Relaxed surfaces of ZrSe (P-6m2)

Miller indices refer to the conventional cell with roughly a = 3.6 Å, c = 3.6 Å. A slab's termination, or an adsorbate's site, needn't be the most stable one. Unless it was free, the lattice is the bulk crystal's, which may come from another functional.

A (10-10) slab (3 Se and 3 Zr atoms), relaxed in RPBE with the first 3 atoms held:
6
Lattice="3.6024 0 0 0 3.662 0 0 0 22.2794" pbc="T T F"
Zr 0 0 6.327
Se 1.801 1.831 7.276
Zr 1.801 0 9.37
Se 0 1.831 10.425
Zr 0 0 12.488
Se 1.801 1.831 13.599

A (10-10) slab with N added as an adsorbate (1 N, 6 Se and 6 Zr atoms), relaxed in RPBE with the first 6 atoms held:
13
Lattice="3.6024 3.662 0 -3.6024 3.662 0 0 0 22.2794" pbc="T T F"
Se -1.801 1.831 6.191
Se 1.801 1.831 6.191
Zr 0 0 7.304
Zr 0 3.662 7.304
Se 0 1.831 9.37
Se 0 5.493 9.37
Zr 1.802 3.662 10.368
Zr -1.801 3.662 10.452
Se 1.803 1.972 12.491
Se 1.803 5.352 12.491
Zr -3.373 3.662 13.546
Zr -0.226 3.662 13.546
N -1.799 3.663 14.738
